Relaxed crystal structures

HfZr5C6 (C2/m), relaxed in r2SCAN:
{"group": "C2/m", "cell": {"a": 5.756, "b": 9.968, "c": 5.757, "beta": 109.49}, "sites": [["Hf", "2a", 0, 0, 0], ["Zr", "2d", 0, 0.5, 0.5], ["Zr", "4g", 0, 0.3334, 0], ["Zr", "4h", 0, 0.1668, 0.5], ["C", "4i", 0.2484, 0, 0.7513], ["C", "8j", 0.2486, 0.1657, 0.2487]]}

Zr32C31S (Pm-3m), no spin, relaxed in r2SCAN:
{"group": "Pm-3m", "cell": {"a": 9.459}, "sites": [["S", "1a", 0, 0, 0], ["C", "1b", 0.5, 0.5, 0.5], ["C", "3c", 0, 0.5, 0.5], ["C", "3d", 0.5, 0, 0], ["C", "12i", 0, 0.2507, 0.2507], ["C", "12j", 0.5, 0.2504, 0.2504], ["Zr", "6e", 0.2638, 0, 0], ["Zr", "6f", 0.2508, 0.5, 0.5], ["Zr", "12h", 0.2524, 0.5, 0], ["Zr", "8g", 0.2507, 0.2507, 0.2507]]}

Hf6Zr30C36O (Pm), no spin, relaxed in r2SCAN:
{"group": "Pm", "cell": {"a": 9.412, "b": 9.931, "c": 11.123, "beta": 115.02}, "sites": [["Hf", "1a", 0.981, 0, 0.962], ["Hf", "1a", 0.6673, 0, 0.3349], ["Hf", "1a", 0.337, 0, 0.674], ["Zr", "2c", -0.0019, 0.3341, -0.0035], ["Zr", "2c", 0.6647, 0.3308, 0.3295], ["Zr", "2c", 0.3346, 0.3344, 0.6697], ["Hf", "1b", 0.8355, 0.5, 0.1675], ["Hf", "1b", 0.4954, 0.5, 0.5007], ["Hf", "1b", 0.1676, 0.5, 0.8342], ["Zr", "2c", 0.8298, 0.164, 0.1667], ["Zr", "2c", 0.5038, 0.1685, 0.5027], ["Zr", "2c", 0.1686, 0.1679, 0.8324], ["Zr", "1b", 0.3316, 0.5, 0.1674], ["Zr", "1b", 0.0051, 0.5, 0.5007], ["Zr", "1b", 0.6662, 0.5, 0.8342], ["Zr", "2c", 0.3365, 0.1641, 0.1666], ["Zr", "2c", -0.0012, 0.1686, 0.5027], ["Zr", "2c", 0.6635, 0.168, 0.8323], ["Zr", "1a", 0.1854, 0, 0.3708], ["Zr", "1a", 0.8306, 0, 0.6614], ["Zr", "1a", 0.4994, 0, -0.0007], ["Zr", "2c", 0.1696, 0.3332, 0.3394], ["Zr", "2c", 0.8349, 0.3324, 0.6701], ["Zr", "2c", 0.5, 0.3337, 0.0003], ["C", "1a", 0.4219, 0, 0.3373], ["C", "1a", 0.0848, 0, 0.6671], ["C", "1a", 0.7472, 0, -0.0039], ["C", "2c", 0.4178, 0.3346, 0.3355], ["C", "2c", 0.0821, 0.3369, 0.6671], ["C", "2c", 0.7523, 0.3329, 0.0027], ["C", "1a", 0.9153, 0, 0.3377], ["C", "1a", 0.5822, 0, 0.6674], ["C", "1a", 0.2487, 0, -0.0037], ["C", "2c", 0.9167, 0.3345, 0.3336], ["C", "2c", 0.5839, 0.337, 0.6651], ["C", "2c", 0.2493, 0.3329, 0.0009], ["C", "2c", 0.083, 0.1413, 0.1664], ["C", "2c", 0.7491, 0.1683, 0.4982], ["C", "2c", 0.417, 0.1669, 0.8342], ["C", "1b", 0.082, 0.5, 0.167], ["O", "1b", 0.7459, 0.5, 0.4976], ["C", "1b", 0.4168, 0.5, 0.8368], ["C", "2c", 0.2542, 0.171, 0.5087], ["C", "2c", 0.9125, 0.172, 0.8254], ["C", "2c", 0.5847, 0.1673, 0.17], ["C", "1b", 0.2501, 0.5, 0.4985], ["C", "1b", 0.9187, 0.5, 0.8347], ["C", "1b", 0.5862, 0.5, 0.1697], ["C", "1a", 0.0809, 0, 0.1651]]}

Hf6Zr30C36N (Pm), no spin, relaxed in r2SCAN:
{"group": "Pm", "cell": {"a": 9.41, "b": 9.935, "c": 11.121, "beta": 115.02}, "sites": [["Hf", "1a", 0.981, 0, 0.962], ["Hf", "1a", 0.6678, 0, 0.3351], ["Hf", "1a", 0.3378, 0, 0.675], ["Zr", "2c", -0.0018, 0.3342, -0.0042], ["Zr", "2c", 0.667, 0.334, 0.3337], ["Zr", "2c", 0.3351, 0.335, 0.6699], ["Hf", "1b", 0.8363, 0.5, 0.1679], ["Hf", "1b", 0.5016, 0.5, 0.5014], ["Hf", "1b", 0.1681, 0.5, 0.8345], ["Zr", "2c", 0.8304, 0.1645, 0.1677], ["Zr", "2c", 0.504, 0.1683, 0.5032], ["Zr", "2c", 0.1688, 0.1681, 0.8326], ["Zr", "1b", 0.332, 0.5, 0.1678], ["Zr", "1b", 0.0005, 0.5, 0.5014], ["Zr", "1b", 0.6668, 0.5, 0.8346], ["Zr", "2c", 0.3379, 0.1646, 0.1678], ["Zr", "2c", -0.0004, 0.1685, 0.5032], ["Zr", "2c", 0.6642, 0.1683, 0.8325], ["Zr", "1a", 0.1859, 0, 0.3716], ["Zr", "1a", 0.8307, 0, 0.6609], ["Zr", "1a", 0.5004, 0, 0.0003], ["Zr", "2c", 0.1707, 0.3344, 0.3409], ["Zr", "2c", 0.8335, 0.3348, 0.6667], ["Zr", "2c", 0.5011, 0.3338, 0.0018], ["C", "1a", 0.4227, 0, 0.3382], ["C", "1a", 0.0855, 0, 0.6677], ["C", "1a", 0.7481, 0, -0.0034], ["C", "2c", 0.4176, 0.3338, 0.3353], ["C", "2c", 0.0834, 0.3364, 0.6681], ["C", "2c", 0.7529, 0.333, 0.0033], ["C", "1a", 0.9161, 0, 0.3384], ["C", "1a", 0.5827, 0, 0.6678], ["C", "1a", 0.2492, 0, -0.0032], ["C", "2c", 0.9175, 0.3338, 0.3336], ["C", "2c", 0.5843, 0.3365, 0.6662], ["C", "2c", 0.2499, 0.333, 0.0014], ["C", "2c", 0.0835, 0.1405, 0.1663], ["C", "2c", 0.7499, 0.1675, 0.4991], ["C", "2c", 0.4175, 0.1667, 0.8345], ["C", "1b", 0.0829, 0.5, 0.168], ["N", "1b", 0.7473, 0.5, 0.4986], ["C", "1b", 0.4172, 0.5, 0.8369], ["C", "2c", 0.2548, 0.1712, 0.5092], ["C", "2c", 0.9136, 0.1716, 0.827], ["C", "2c", 0.5849, 0.1665, 0.1695], ["C", "1b", 0.2508, 0.5, 0.4988], ["C", "1b", 0.9196, 0.5, 0.8359], ["C", "1b", 0.5862, 0.5, 0.1691], ["C", "1a", 0.0835, 0, 0.166]]}

HfZr5C6 (C2/m), relaxed in revTPSS:
{"group": "C2/m", "cell": {"a": 5.738, "b": 9.939, "c": 5.738, "beta": 109.47}, "sites": [["Hf", "2a", 0, 0, 0], ["Zr", "2d", 0, 0.5, 0.5], ["Zr", "4g", 0, 0.3334, 0], ["Zr", "4h", 0, 0.1668, 0.5], ["C", "4i", 0.2486, 0, 0.7513], ["C", "8j", 0.2487, 0.1657, 0.2488]]}

Ti27C27H (P3m1), no spin, relaxed in r2SCAN:
{"group": "P3m1", "cell": {"a": 9.202, "c": 7.498}, "sites": [["H", "1a", 0, 0, 0.1446], ["C", "1a", 0, 0, -0.0068], ["C", "1b", "1/3", "2/3", -0.0008], ["C", "1c", "2/3", "1/3", 0], ["C", "6e", 0.3338, -0.0004, 0.0001], ["Ti", "3d", 0.1162, -0.1162, 0.1682], ["Ti", "3d", 0.4444, -0.4444, 0.1662], ["Ti", "3d", 0.7776, -0.7776, 0.1671], ["C", "3d", 0.2228, -0.2228, 0.3333], ["C", "3d", 0.5556, -0.5556, 0.3336], ["C", "3d", 0.8885, -0.8885, 0.3333], ["Ti", "1a", 0, 0, 0.4997], ["Ti", "1b", "1/3", "2/3", 0.5007], ["Ti", "1c", "2/3", "1/3", 0.4996], ["Ti", "6e", 0.3339, 0.0004, 0.5003], ["C", "3d", 0.1111, -0.1111, 0.6669], ["C", "3d", 0.4445, -0.4445, 0.6663], ["C", "3d", 0.7777, -0.7777, 0.6666], ["Ti", "3d", 0.2226, -0.2226, 0.8326], ["Ti", "3d", 0.5558, -0.5558, 0.8333], ["Ti", "3d", 0.8879, -0.8879, 0.8321]]}
